Relaxed structures from a DFT study of interstitial H near the interface of amorphous HfO2 on amorphous In2O3

They can include metastable forms and reference structures, such as a clean host or a free molecule. Learned potentials proposed many of the starting structures, and made any amorphous part.

A periodic cell (HHf40In52O158, net moment 1 μB), relaxed in r2SCAN:
251
Lattice="11 0 0 0 11 0 0 0 26.2338" pbc="T T T"
O 7.724 3.835 0.03
O 10.894 9.476 0.005
O 9.548 7.122 0.208
Hf 7.724 8.174 0.188
O 5.923 9.466 0.188
O 0.024 4.574 0.409
Hf 6.081 5.187 0.371
O 4.2 6.461 0.392
In 1.859 5.688 0.476
In 9.866 0.237 0.636
O 1.09 0.783 0.6
O 7.72 0.966 0.759
O 2.719 3.696 0.992
O 2.91 9.606 1.136
In 5.726 0.322 1.396
In 0.777 2.927 1.476
In 4.527 8.28 1.546
O 3.775 1.264 1.605
O 6.628 7.108 1.634
O 8.69 9.365 1.627
O 9.915 1.979 1.913
In 10.766 8.261 1.884
O 1.589 7.158 2.018
In 7.928 2.807 2.14
O 5.544 4.56 2.159
In 2.144 0.098 2.467
O 6.09 1.931 2.71
In 4.167 3.021 2.751
O 0.971 4.7 2.939
O 8.197 4.728 2.977
O 5.544 9.88 3.019
O 0.243 10.098 3.037
O 1.383 1.913 3.311
In 7.53 9.138 3.314
O 4.336 7.296 3.434
In 6.394 5.94 3.524
In 10.094 5.29 3.62
O 10.03 7.418 3.708
In 2.345 6.351 3.782
In 10.291 1.414 3.945
O 8.246 1.991 4.153
O 3.476 4.449 4.208
O 7.168 7.567 4.516
O 2.695 10.5 4.5
In 6.335 0.941 4.654
O 4.346 1.952 4.689
In 1.546 3.567 4.71
O 10.407 3.387 4.79
In 4.237 8.953 4.847
O 7.855 10.423 4.904
In 0.796 9.533 5.029
O 2.25 7.98 5.231
O 6.4 4.971 5.454
In 8.291 3.551 5.605
O 1.264 5.554 5.595
O 10.704 0.414 5.689
O 9.221 5.463 5.677
In 8.949 7.486 5.668
In 4.777 3.674 5.864
O 5.101 10.615 6.12
In 3.196 0.803 6.154
O 6.674 2.363 6.284
O 1.826 2.497 6.46
O 10.358 8.857 6.461
O 4.597 7.858 6.657
In 8.969 10.506 6.655
In 10.75 4.929 7.044
In 2.614 6.692 6.999
In 6.004 6.296 7.191
O 7.566 7.87 7.201
O 4.163 5.148 7.278
O 9.619 3.089 7.445
In 0.312 1.552 7.546
O 4.189 2.278 7.502
O 1.866 10.845 7.618
In 5.992 1.342 7.944
In 5.716 9.289 7.876
O 7.39 10.733 8.08
O 1.559 4.993 8.162
O 10.073 6.466 8.306
O 10.1 0.075 8.392
In 2.955 3.575 8.572
O 7.276 5.116 8.614
O 1.693 7.678 8.578
In 0.364 9.252 8.58
O 4.694 10.899 9.025
In 8.258 7.153 9.103
O 5.932 7.608 9.131
O 1.486 2.133 9.379
In 8.684 3.48 9.356
In 2.648 0.311 9.606
O 6.612 2.356 9.662
In 0.696 6.066 9.723
O 9.552 8.845 9.705
O 10.432 4.367 9.986
In 8.612 10.79 9.996
O 4.029 4.157 10.218
In 6.019 4.466 10.201
O 1.316 9.97 10.455
O 9.324 1.794 10.646
In 5.561 0.779 10.897
O 6.671 9.984 10.874
In 0.339 2.885 11.087
O 7.908 7.295 11.204
In 5.671 7.99 11.183
O 7.825 4.261 11.311
O 3.559 7.434 11.276
O 3.581 1.091 11.353
O 1.654 4.726 11.544
O 0.452 7.152 11.465
O 5.721 5.884 11.759
In 9.677 8.272 11.816
In 1.982 8.606 11.875
In 3.635 5.421 11.962
O 9.023 10.294 12.072
In 8.257 2.579 12.426
O 6.703 1.19 12.536
O 0.956 1.617 12.755
In 7.667 5.849 12.758
O 10.21 3.691 12.874
In 3.036 2.242 13.014
In 0.212 5.518 12.956
O 4.422 3.72 13.139
O 5.811 8.678 13.211
In 7.184 10.253 13.229
In 10.49 0.031 13.306
O 0.182 9.072 13.3
O 9.49 6.806 13.424
O 3.099 9.106 13.566
O 9.249 1.589 14.025
O 7.184 3.542 14.161
O 1.559 3.993 14.249
O 3.968 6.115 14.178
O 3.637 1.052 14.606
Hf 0.102 2.693 14.607
O 6.708 6.069 14.593
O 0.772 6.493 14.74
Hf 4.503 8.127 14.722
O 8.701 9.305 14.698
Hf 5.373 4.372 14.806
In 2.223 10.48 14.821
O 0.478 0.588 15.144
Hf 10.424 8.065 15.118
O 6.872 0.397 15.157
Hf 2.407 5.553 15.525
Hf 7.912 2.261 15.604
O 9.661 3.689 15.644
O 1.172 8.885 15.719
O 3.568 3.904 15.942
O 6.133 8.47 15.876
O 3.83 9.805 16.096
Hf 4.909 0.669 16.189
O 5.876 2.658 16.255
O 9.225 6.59 16.281
O 3.319 7.228 16.342
Hf 7.133 6.89 16.443
Hf 8.066 10.13 16.482
O 9.106 0.895 16.601
O 0.861 2.495 16.615
O 5.677 5.416 16.713
O 10.043 9.47 16.913
Hf 9.383 4.79 17.281
Hf 0.052 0.807 17.399
O 1.707 5.111 17.375
Hf 2.257 8.586 17.364
O 8.017 3.29 17.463
O 6.233 10.77 17.485
O 3.642 1.235 17.622
Hf 2.546 3.176 17.644
O 7.841 8.431 17.765
O 1.505 10.478 17.87
Hf 6.218 4.04 17.995
O 0.645 7.544 18.126
O 7.635 5.668 18.242
O 4.373 3.514 18.556
O 10.583 4.51 18.801
Hf 9.906 8.675 18.796
O 8.462 10.439 18.841
O 1.469 1.726 18.963
O 10.053 1.618 19.052
Hf 6.565 9.725 19.119
O 3.148 9.09 19.186
Hf 2.893 0.213 19.343
Hf 1.186 5.881 19.356
O 5.83 7.884 19.352
O 2.101 3.947 19.644
O 3.144 6.282 19.581
O 9.057 7.228 19.89
O 4.933 10.773 19.872
Hf 0.217 2.983 20.136
O 6.12 4.518 20.08
Hf 7.141 6.443 20.189
O 10.499 9.957 20.232
Hf 8.914 0.663 20.438
Hf 4.065 3.764 20.519
Hf 4.021 7.717 20.464
O 7.186 1.865 20.606
O 0.504 7.467 20.644
O 3.678 1.775 20.739
O 7.14 10.314 21.074
O 0.265 4.96 21.197
O 1.939 10.819 21.211
O 8.402 5.182 21.299
O 9.562 2.547 21.366
Hf 5.554 0.859 21.455
O 5.464 6.688 21.485
Hf 0.833 9.168 21.694
Hf 9.89 6.579 21.82
Hf 7.422 3.545 21.852
O 1.093 2.536 21.999
O 3.172 4.78 22.018
O 7.792 7.641 21.975
O 2.776 8.146 21.98
O 5.34 2.922 22.149
O 9.31 0.174 22.378
O 10.014 8.574 22.617
O 4.297 0.023 22.746
Hf 2.443 1.094 22.843
Hf 8.044 9.598 22.875
Hf 1.297 4.479 23.017
O 6.429 4.832 23.222
O 0.666 6.511 23.197
Hf 10.214 1.844 23.3
Hf 6.456 6.859 23.339
O 6.856 0.317 23.648
O 8.161 2.829 23.553
Hf 4.423 4.43 23.645
O 6.149 8.876 23.589
O 0.774 0.664 23.793
O 2.996 2.845 23.847
O 1.168 9.097 23.789
O 9.239 6.327 23.863
O 4.513 6.509 23.935
Hf 2.586 7.364 23.893
O 10.726 3.719 24.01
O 2.486 5.272 24.535
Hf 5.031 10.317 24.538
Hf 10.489 7.929 24.652
O 8.611 9.043 24.781
O 3.105 0.403 24.874
O 3.557 8.898 24.858
O 9.366 1.193 25.062
Hf 7.41 1.739 25.079
In 9.444 4.871 25.37
O 6.905 6.606 25.363
O 5.004 3.903 25.524
O 5.451 1.144 25.611
O 1.345 7.457 25.586
Hf 1.847 9.997 25.638
H 4.276 6.716 25.677
In 3.522 2.229 25.896

A periodic cell (HHf40In52O158, net moment 1 μB), relaxed in r2SCAN:
251
Lattice="11 0 0 0 11 0 0 0 26.2338" pbc="T T T"
O 10.88 9.485 0.017
Hf 7.688 8.15 0.178
O 5.883 9.492 0.178
Hf 5.467 5.552 0.311
O 9.507 7.175 0.295
O 10.959 4.569 0.445
O 1.081 0.81 0.54
In 9.824 0.227 0.617
In 1.793 5.666 0.619
O 3.812 6.549 0.638
O 7.74 0.864 0.717
O 2.709 3.662 0.974
O 2.737 9.557 1.171
In 0.757 2.848 1.311
In 5.759 0.362 1.355
O 3.791 1.249 1.567
O 6.439 7.234 1.643
In 4.504 8.388 1.552
H 1.99 8.254 1.713
O 8.579 9.361 1.668
O 9.892 1.984 1.852
In 10.531 8.396 1.928
In 7.927 2.906 2.021
O 5.563 4.611 2.059
O 1.473 7.497 2.118
In 2.124 0.16 2.442
O 6.114 2.004 2.631
In 4.188 3.06 2.688
O 1.11 5.016 2.841
O 8.265 4.814 2.871
O 5.484 9.992 3.022
O 0.141 10.254 3.044
O 1.385 2.019 3.209
In 6.495 5.913 3.44
In 7.402 9.182 3.35
O 4.228 7.469 3.47
In 10.143 5.35 3.557
O 10.055 7.471 3.759
In 10.281 1.454 3.879
In 2.377 6.47 3.854
O 8.248 2.091 4.093
O 3.518 4.493 4.17
O 7.176 7.548 4.489
O 2.631 10.579 4.477
In 6.343 1.028 4.597
O 4.362 1.991 4.637
O 10.466 3.47 4.624
In 1.585 3.637 4.621
In 4.172 9.049 4.898
O 7.819 10.494 4.89
In 0.742 9.617 5.027
O 2.192 8.077 5.313
O 6.43 4.988 5.401
In 8.312 3.591 5.58
O 9.261 5.483 5.638
O 1.311 5.583 5.59
O 10.659 0.5 5.67
In 8.954 7.506 5.667
In 4.788 3.717 5.824
In 3.183 0.872 6.129
O 5.064 10.664 6.125
O 6.691 2.391 6.266
O 1.807 2.547 6.387
O 10.32 8.923 6.459
In 8.943 10.571 6.644
O 4.587 7.898 6.672
In 10.784 4.968 7.021
In 2.632 6.745 7.037
In 6.018 6.327 7.154
O 7.561 7.885 7.181
O 4.186 5.186 7.252
O 9.643 3.132 7.39
In 0.321 1.589 7.521
O 4.188 2.328 7.461
O 1.856 10.894 7.601
In 5.981 1.372 7.918
In 5.699 9.322 7.896
O 7.373 10.756 8.074
O 1.583 5.038 8.158
O 10.077 6.488 8.285
O 10.091 0.12 8.381
In 2.972 3.613 8.563
O 7.292 5.135 8.593
O 1.68 7.719 8.599
In 0.354 9.295 8.573
O 4.685 10.943 9.02
In 8.26 7.176 9.09
O 5.946 7.628 9.125
In 8.697 3.492 9.334
O 1.498 2.169 9.354
In 2.643 0.344 9.607
O 6.618 2.375 9.639
In 0.689 6.086 9.718
O 9.553 8.865 9.695
O 10.449 4.369 9.962
In 8.609 10.808 9.994
O 4.049 4.18 10.205
In 6.04 4.485 10.186
O 1.32 9.994 10.456
O 9.329 1.811 10.63
In 5.565 0.806 10.895
O 6.665 9.998 10.861
In 0.353 2.893 11.084
O 7.921 7.305 11.193
In 5.675 7.998 11.179
O 7.841 4.267 11.306
O 3.567 7.427 11.256
O 3.584 1.118 11.355
O 1.665 4.731 11.54
O 0.459 7.157 11.463
O 5.734 5.892 11.748
In 9.688 8.275 11.815
In 1.998 8.608 11.858
In 3.652 5.414 11.968
O 9.035 10.292 12.064
In 8.279 2.585 12.429
O 6.729 1.189 12.525
O 0.96 1.603 12.742
In 7.676 5.861 12.747
O 10.231 3.684 12.876
In 3.039 2.238 13.047
In 0.226 5.513 12.954
O 4.454 3.7 13.13
O 5.831 8.665 13.21
In 7.198 10.248 13.223
In 10.512 0.014 13.297
O 0.205 9.057 13.304
O 9.505 6.795 13.416
O 3.119 9.068 13.56
O 9.274 1.571 14.018
O 7.209 3.499 14.176
O 1.604 3.938 14.237
O 3.98 6.087 14.174
O 3.651 1.014 14.612
Hf 0.126 2.664 14.607
O 6.72 6.029 14.586
Hf 4.525 8.095 14.725
O 8.723 9.276 14.686
Hf 5.403 4.328 14.807
O 0.784 6.441 14.754
In 2.244 10.429 14.83
O 0.506 0.552 15.137
Hf 10.443 8.037 15.122
O 6.898 0.358 15.154
Hf 2.433 5.513 15.531
Hf 7.942 2.214 15.611
O 9.692 3.65 15.656
O 1.204 8.83 15.734
O 3.598 3.862 15.943
O 6.166 8.424 15.87
O 3.861 9.758 16.092
Hf 4.93 0.626 16.194
O 5.905 2.611 16.262
O 9.243 6.543 16.282
Hf 7.156 6.838 16.446
O 3.348 7.184 16.35
Hf 8.083 10.078 16.479
O 9.142 0.835 16.59
O 0.898 2.453 16.613
O 5.707 5.364 16.715
O 10.055 9.384 16.896
Hf 9.408 4.747 17.295
Hf 0.095 0.76 17.388
O 1.747 5.066 17.386
Hf 2.28 8.527 17.393
O 8.049 3.239 17.474
O 6.252 10.717 17.48
O 3.671 1.175 17.634
Hf 2.58 3.127 17.648
O 7.845 8.369 17.772
O 1.535 10.42 17.878
Hf 6.249 3.989 18.002
O 0.67 7.493 18.159
O 7.657 5.618 18.254
O 4.409 3.445 18.565
O 10.617 4.45 18.803
Hf 9.91 8.612 18.793
O 8.488 10.379 18.814
O 10.093 1.546 19.035
O 1.508 1.67 18.961
Hf 6.577 9.664 19.115
O 3.174 9.029 19.224
Hf 2.932 0.149 19.369
Hf 1.222 5.822 19.38
O 5.847 7.827 19.403
O 2.139 3.888 19.648
O 3.167 6.25 19.606
O 9.09 7.163 19.904
O 4.973 10.717 19.904
Hf 0.251 2.917 20.128
O 6.15 4.458 20.092
Hf 7.162 6.388 20.216
O 10.511 9.864 20.245
Hf 8.957 0.58 20.418
Hf 4.098 3.666 20.529
Hf 4.038 7.66 20.538
O 7.222 1.778 20.587
O 0.548 7.386 20.693
O 3.673 1.697 20.791
O 7.198 10.217 21.05
O 0.299 4.89 21.206
O 1.94 10.729 21.214
O 9.601 2.464 21.337
O 8.444 5.115 21.3
Hf 5.639 0.76 21.525
O 5.492 6.626 21.545
Hf 0.858 9.077 21.737
Hf 7.465 3.466 21.822
Hf 9.92 6.508 21.842
O 1.101 2.444 22.001
O 3.21 4.712 22.002
O 7.822 7.571 21.989
O 5.391 2.834 22.149
O 2.805 8.033 22.088
O 9.351 0.091 22.363
O 10.03 8.496 22.648
O 4.27 10.906 22.716
Hf 2.495 1.042 22.809
Hf 8.06 9.533 22.865
Hf 1.335 4.423 23.034
O 6.487 4.748 23.215
Hf 10.259 1.751 23.269
O 0.639 6.418 23.257
Hf 6.53 6.766 23.388
O 6.802 0.288 23.493
O 8.246 2.745 23.493
Hf 4.466 4.374 23.62
O 6.176 8.797 23.626
O 0.844 0.546 23.817
O 3.019 2.796 23.813
O 1.156 8.987 23.847
O 9.187 6.259 23.91
O 10.786 3.609 24.034
Hf 2.642 7.278 24.047
O 4.604 6.4 24.061
O 2.515 5.201 24.526
Hf 5.049 10.28 24.518
Hf 10.478 7.837 24.702
O 8.595 8.994 24.788
O 3.163 0.403 24.876
O 3.527 8.907 24.911
O 9.387 1.076 24.996
Hf 7.462 1.739 25.076
In 9.4 4.7 25.308
O 6.892 6.532 25.447
O 5.503 1.133 25.546
O 4.969 3.897 25.529
Hf 1.789 10.073 25.532
O 1.28 7.326 25.652
In 3.573 2.23 25.862
O 7.874 3.532 26.147

A periodic cell (HHf40In52O158, charge -1), relaxed in r2SCAN:
251
Lattice="11 0 0 0 11 0 0 0 26.2338" pbc="T T T"
O 10.906 9.448 0.026
O 9.468 7.047 0.097
Hf 7.703 8.104 0.192
O 5.868 9.453 0.218
Hf 5.458 5.529 0.275
O 1.142 0.844 0.469
O 10.976 4.592 0.457
In 9.918 0.225 0.641
O 3.782 6.513 0.56
O 7.787 0.832 0.765
In 1.73 5.777 0.758
O 2.762 3.685 0.94
O 2.858 9.685 1.103
In 0.832 2.876 1.287
In 5.784 0.304 1.401
In 4.391 8.315 1.47
O 3.836 1.26 1.566
O 6.417 7.149 1.579
O 8.655 9.255 1.644
O 9.967 2.037 1.812
In 7.948 2.767 2.005
O 5.521 4.638 2.046
In 10.663 8.403 2.015
O 1.469 7.422 2.207
In 2.178 0.175 2.421
H 9.741 6.633 2.423
O 6.102 2.015 2.642
In 4.193 3.071 2.672
O 1.145 4.868 2.857
O 0.174 10.467 2.88
O 1.469 2.031 3.203
O 8.111 4.51 3.196
O 5.749 10.119 3.217
In 10.116 5.231 3.398
In 6.439 5.946 3.435
O 4.277 7.506 3.448
In 7.746 9.217 3.501
In 10.379 1.397 3.829
In 2.381 6.489 3.837
O 8.313 1.828 4.041
O 9.972 8.474 4.127
O 3.557 4.522 4.175
O 7.311 7.488 4.446
O 2.607 10.551 4.477
In 6.322 0.93 4.558
O 4.334 1.981 4.635
O 10.457 3.422 4.604
In 1.614 3.638 4.601
In 4.196 9.075 4.875
In 0.643 9.555 4.98
O 7.715 10.407 5.176
In 8.281 3.597 5.305
O 2.203 8.087 5.322
O 6.399 5.038 5.431
O 9.356 5.532 5.474
O 1.337 5.591 5.565
O 10.722 0.476 5.674
In 4.801 3.714 5.804
In 9.03 7.531 5.795
In 3.154 0.877 6.111
O 6.704 2.407 6.167
O 5.015 10.687 6.185
O 1.812 2.583 6.393
O 4.604 7.917 6.649
O 10.397 8.962 6.71
In 9.017 10.605 6.715
In 10.774 4.931 6.916
In 2.619 6.762 7.018
In 6.003 6.339 7.147
O 4.16 5.201 7.248
O 7.543 7.89 7.2
O 4.201 2.352 7.449
O 9.655 3.142 7.376
In 0.332 1.625 7.521
O 1.883 10.954 7.65
In 6.005 1.394 7.851
In 5.718 9.352 7.873
O 1.53 5.03 8.128
O 7.389 10.788 8.124
O 10.004 6.436 8.19
O 10.112 0.203 8.447
In 2.973 3.654 8.526
O 7.273 5.171 8.605
O 1.681 7.711 8.606
In 0.401 9.348 8.598
O 4.712 10.988 9.028
In 8.247 7.195 9.092
O 5.922 7.675 9.126
In 8.703 3.526 9.299
O 1.504 2.218 9.36
In 2.669 0.402 9.62
O 6.635 2.404 9.582
In 0.621 6.113 9.645
O 9.568 8.875 9.699
O 10.407 4.427 10.03
In 8.616 10.834 10.007
O 4.044 4.195 10.183
In 6.034 4.489 10.181
O 1.36 10.022 10.462
O 9.33 1.85 10.629
In 5.585 0.842 10.864
O 6.669 10.016 10.889
In 0.353 2.915 11.08
O 7.916 7.322 11.185
In 5.663 8.019 11.175
O 7.827 4.28 11.301
O 3.564 7.434 11.255
O 3.607 1.161 11.359
O 0.453 7.156 11.422
O 1.676 4.713 11.558
O 5.729 5.91 11.731
In 9.688 8.285 11.808
In 1.992 8.604 11.852
In 3.651 5.42 11.955
O 9.043 10.309 12.058
In 8.296 2.61 12.425
O 6.741 1.22 12.498
O 0.954 1.604 12.728
In 7.667 5.875 12.732
O 10.235 3.692 12.886
In 0.222 5.522 12.919
In 3.028 2.267 13.056
O 4.471 3.707 13.112
O 5.836 8.672 13.204
In 7.192 10.269 13.202
In 10.517 0.012 13.302
O 0.213 9.052 13.281
O 9.505 6.8 13.395
O 3.123 9.074 13.547
O 9.278 1.573 14.01
O 7.22 3.505 14.174
O 1.624 3.912 14.231
O 3.981 6.09 14.158
O 3.655 1.018 14.599
Hf 0.128 2.662 14.605
O 6.719 6.034 14.57
O 0.789 6.432 14.723
Hf 4.527 8.096 14.716
O 8.743 9.283 14.666
Hf 5.408 4.329 14.797
In 2.254 10.43 14.827
O 6.905 0.356 15.131
O 0.513 0.548 15.127
Hf 10.448 8.033 15.116
Hf 2.436 5.508 15.516
Hf 7.947 2.213 15.605
O 9.696 3.647 15.653
O 1.212 8.822 15.717
O 3.608 3.864 15.927
O 6.171 8.424 15.853
O 3.873 9.755 16.076
Hf 4.935 0.626 16.185
O 5.91 2.605 16.246
O 9.248 6.541 16.259
O 3.35 7.181 16.334
Hf 7.161 6.839 16.436
Hf 8.093 10.075 16.466
O 9.148 0.834 16.578
O 0.899 2.445 16.604
O 5.709 5.364 16.7
O 10.062 9.379 16.882
Hf 9.406 4.748 17.29
Hf 0.099 0.757 17.392
O 1.743 5.059 17.361
Hf 2.282 8.516 17.39
O 8.049 3.235 17.466
O 6.266 10.723 17.464
O 3.67 1.167 17.615
Hf 2.58 3.123 17.639
O 7.85 8.371 17.747
O 1.538 10.411 17.862
Hf 6.25 3.987 17.99
O 0.67 7.485 18.135
O 7.659 5.619 18.231
O 4.413 3.43 18.542
O 10.62 4.444 18.785
Hf 9.923 8.615 18.792
O 8.499 10.373 18.802
O 1.512 1.661 18.948
O 10.097 1.546 19.029
Hf 6.585 9.664 19.105
O 3.183 9.028 19.206
Hf 2.938 0.139 19.367
Hf 1.223 5.819 19.371
O 5.848 7.828 19.372
O 2.144 3.884 19.62
O 3.162 6.267 19.564
O 9.089 7.163 19.87
O 4.983 10.714 19.886
Hf 0.258 2.914 20.126
O 6.147 4.452 20.066
Hf 7.158 6.388 20.203
O 10.519 9.869 20.237
Hf 8.963 0.576 20.417
Hf 4.113 3.636 20.515
Hf 4.044 7.651 20.528
O 7.228 1.769 20.565
O 0.549 7.389 20.667
O 3.67 1.676 20.777
O 7.206 10.215 21.035
O 0.306 4.889 21.177
O 1.949 10.714 21.197
O 9.603 2.466 21.331
O 8.447 5.103 21.25
Hf 5.65 0.743 21.527
O 5.498 6.626 21.521
Hf 0.874 9.066 21.739
Hf 7.477 3.452 21.808
Hf 9.908 6.504 21.82
O 7.819 7.58 21.941
O 1.105 2.445 21.989
O 3.215 4.686 21.955
O 5.399 2.81 22.118
O 2.807 8.005 22.073
O 9.346 0.097 22.36
O 10.032 8.502 22.628
O 4.282 10.875 22.7
Hf 2.503 1.029 22.807
Hf 8.063 9.531 22.867
Hf 1.325 4.42 23.022
O 6.486 4.736 23.158
O 0.605 6.41 23.246
Hf 10.258 1.758 23.28
Hf 6.576 6.743 23.378
O 6.802 0.275 23.484
O 8.223 2.704 23.481
Hf 4.46 4.371 23.595
O 6.189 8.777 23.621
O 0.841 0.552 23.789
O 3.03 2.78 23.797
O 9.121 6.247 23.805
O 1.186 8.99 23.829
O 10.764 3.63 24.026
O 4.636 6.385 24.048
Hf 2.657 7.263 24.052
O 2.544 5.194 24.445
Hf 5.068 10.262 24.521
Hf 10.475 7.843 24.672
O 3.187 0.39 24.837
O 8.589 8.999 24.784
O 3.559 8.88 24.907
O 9.401 1.06 25.01
Hf 7.489 1.734 25.101
In 9.405 4.805 25.344
O 6.899 6.491 25.417
O 5.018 3.85 25.478
O 5.547 1.085 25.578
O 1.284 7.319 25.62
Hf 1.825 10.055 25.557
In 3.603 2.208 25.853
O 7.918 3.524 26.158

A periodic cell (HHf40In52O158, net moment 1 μB), relaxed in r2SCAN:
251
Lattice="11 0 0 0 11 0 0 0 26.2338" pbc="T T T"
O 9.592 7.15 0.233
Hf 7.757 8.116 0.255
O 5.79 9.365 0.298
O 0.034 4.579 0.439
Hf 5.855 5.344 0.361
In 1.976 5.583 0.45
O 4.115 6.296 0.447
O 1.04 0.831 0.539
In 9.786 0.195 0.662
O 7.707 0.921 0.738
O 2.766 3.611 0.968
O 2.705 9.669 1.043
In 4.1 8.156 1.339
In 5.733 0.243 1.406
In 0.783 2.86 1.367
O 3.804 1.223 1.58
O 6.77 6.951 1.612
In 0.115 8.236 1.624
O 8.624 9.415 1.635
O 9.9 1.975 1.899
O 1.94 7.187 1.962
In 7.892 2.817 2.06
O 5.696 4.512 2.168
In 2.139 0.133 2.424
O 6.104 1.91 2.671
In 4.248 3.022 2.688
O 1.124 4.713 2.874
O 0.292 10.02 2.958
O 8.267 4.605 3.132
O 1.368 1.913 3.255
O 5.634 10.136 3.298
O 10.333 7.264 3.359
O 4.484 7.441 3.386
In 7.546 9.272 3.388
In 10.218 5.147 3.511
In 6.553 5.993 3.499
H 9.363 7.437 3.496
In 2.502 6.346 3.771
In 10.295 1.441 3.927
O 8.259 1.959 4.124
O 3.58 4.486 4.152
O 7.896 7.484 4.264
O 2.692 10.567 4.499
In 6.298 0.951 4.62
In 1.673 3.541 4.625
O 4.316 2.007 4.669
O 10.522 3.368 4.8
In 4.241 9.054 4.817
In 0.817 9.565 4.971
O 7.811 10.459 5.028
O 2.268 8.007 5.159
In 8.267 3.608 5.447
O 6.415 5.13 5.455
O 9.355 5.432 5.533
O 1.355 5.54 5.532
O 10.737 0.419 5.658
In 4.824 3.733 5.829
In 9.069 7.345 6.096
In 3.197 0.864 6.17
O 6.655 2.46 6.224
O 5.075 10.708 6.202
O 10.4 8.899 6.429
O 1.822 2.56 6.455
O 4.574 7.933 6.635
In 8.992 10.543 6.667
In 10.825 4.781 6.905
In 2.584 6.738 6.943
O 4.115 5.19 7.236
O 7.459 7.918 7.217
In 5.913 6.343 7.258
O 9.605 3.069 7.415
In 0.316 1.576 7.529
O 4.201 2.354 7.483
O 1.871 10.908 7.65
In 5.997 1.389 7.896
In 5.674 9.358 7.905
O 1.514 5.026 8.135
O 9.916 6.432 8.057
O 7.391 10.78 8.098
O 10.104 0.104 8.396
In 2.944 3.632 8.547
O 1.604 7.699 8.498
O 7.232 5.169 8.635
In 0.399 9.355 8.588
O 4.683 10.976 9.045
In 8.177 7.17 9.14
O 5.868 7.657 9.148
In 8.668 3.504 9.32
O 1.467 2.193 9.364
In 2.647 0.392 9.65
O 6.616 2.389 9.631
In 0.556 6.145 9.591
O 9.553 8.823 9.657
O 10.378 4.454 9.989
In 8.595 10.809 9.99
O 4.016 4.214 10.185
In 6.01 4.458 10.234
O 1.34 9.996 10.459
O 9.331 1.833 10.614
In 5.561 0.819 10.897
O 6.654 10 10.87
In 0.33 2.938 11.074
O 7.89 7.328 11.215
In 5.631 8.014 11.207
O 7.823 4.279 11.313
O 3.535 7.434 11.255
O 3.586 1.166 11.375
O 0.437 7.147 11.392
O 1.658 4.691 11.57
O 5.713 5.908 11.758
In 9.679 8.279 11.802
In 1.969 8.6 11.877
In 3.624 5.426 11.961
O 9.04 10.3 12.037
In 8.283 2.598 12.423
O 6.74 1.201 12.511
O 0.936 1.615 12.728
In 7.659 5.864 12.759
O 10.215 3.697 12.873
In 0.211 5.525 12.917
In 3.003 2.293 13.058
O 4.457 3.721 13.117
O 5.819 8.688 13.218
In 7.198 10.261 13.215
In 10.51 0.022 13.285
O 0.195 9.053 13.27
O 9.497 6.805 13.398
O 3.112 9.091 13.553
O 9.261 1.575 14.01
O 7.205 3.531 14.164
O 1.603 3.928 14.24
O 3.967 6.106 14.166
O 3.641 1.048 14.606
Hf 0.111 2.67 14.603
O 6.707 6.058 14.59
O 0.78 6.455 14.713
Hf 4.513 8.116 14.731
O 8.729 9.302 14.667
Hf 5.391 4.353 14.8
In 2.243 10.462 14.82
O 6.888 0.376 15.14
O 0.492 0.563 15.125
Hf 10.435 8.047 15.112
Hf 2.42 5.528 15.513
Hf 7.929 2.236 15.598
O 9.68 3.666 15.642
O 1.194 8.851 15.702
O 3.592 3.886 15.934
O 6.157 8.45 15.868
O 3.853 9.779 16.078
Hf 4.925 0.649 16.181
O 5.895 2.631 16.246
O 9.236 6.565 16.263
O 3.329 7.201 16.337
Hf 7.145 6.865 16.449
Hf 8.08 10.103 16.468
O 9.127 0.865 16.583
O 0.883 2.46 16.607
O 5.693 5.388 16.713
O 10.056 9.425 16.884
Hf 9.397 4.766 17.28
Hf 0.074 0.776 17.39
O 1.718 5.075 17.358
Hf 2.26 8.549 17.37
O 8.036 3.26 17.459
O 6.25 10.748 17.473
O 3.663 1.195 17.622
Hf 2.566 3.144 17.638
O 7.86 8.402 17.749
O 1.523 10.445 17.858
Hf 6.238 4.009 17.992
O 0.651 7.508 18.113
O 7.653 5.64 18.238
O 4.399 3.457 18.552
O 10.601 4.469 18.791
Hf 9.907 8.639 18.78
O 8.486 10.408 18.814
O 10.078 1.576 19.04
O 1.498 1.691 18.956
Hf 6.579 9.697 19.109
O 3.171 9.072 19.178
Hf 1.21 5.84 19.347
O 5.848 7.857 19.33
Hf 2.928 0.176 19.353
O 3.147 6.293 19.541
O 2.132 3.912 19.628
O 9.063 7.21 19.892
O 4.972 10.739 19.905
Hf 0.24 2.94 20.125
O 6.143 4.468 20.076
Hf 7.151 6.41 20.198
O 10.513 9.905 20.221
Hf 8.954 0.603 20.431
Hf 4.103 3.679 20.519
Hf 4.034 7.693 20.471
O 7.224 1.805 20.599
O 0.522 7.409 20.633
O 3.673 1.715 20.791
O 7.199 10.246 21.056
O 0.292 4.904 21.188
O 1.936 10.764 21.198
O 8.447 5.127 21.253
O 9.596 2.484 21.361
Hf 5.642 0.78 21.531
O 5.485 6.668 21.453
Hf 0.855 9.1 21.687
Hf 7.464 3.499 21.83
Hf 9.915 6.519 21.808
O 1.099 2.469 21.988
O 3.202 4.723 21.974
O 7.807 7.578 21.993
O 2.795 8.09 22.008
O 5.389 2.855 22.149
O 9.355 0.113 22.38
O 10.023 8.512 22.599
O 4.282 10.924 22.724
Hf 2.502 1.077 22.788
Hf 8.069 9.548 22.875
Hf 1.339 4.429 23.004
O 6.465 4.813 23.164
O 0.707 6.462 23.184
Hf 10.242 1.783 23.299
Hf 6.447 6.835 23.353
O 6.816 0.342 23.526
O 8.229 2.81 23.534
Hf 4.46 4.41 23.613
O 6.156 8.864 23.588
O 0.844 0.595 23.825
O 3.013 2.831 23.795
O 4.518 6.468 23.848
O 1.155 9.028 23.785
O 9.29 6.241 23.868
O 10.798 3.638 24.032
Hf 2.615 7.321 23.958
O 2.522 5.219 24.517
Hf 5.034 10.278 24.535
Hf 10.48 7.85 24.633
O 3.17 0.45 24.829
O 8.587 8.968 24.77
O 3.503 8.917 24.891
O 9.356 1.129 25.04
Hf 7.424 1.77 25.085
In 9.45 4.753 25.346
O 6.918 6.583 25.348
O 5.071 3.825 25.464
Hf 1.755 10.164 25.46
O 5.507 1.063 25.599
O 1.276 7.341 25.629
In 3.622 2.223 25.854
O 7.788 3.706 26.22
O 10.871 9.512 26.154
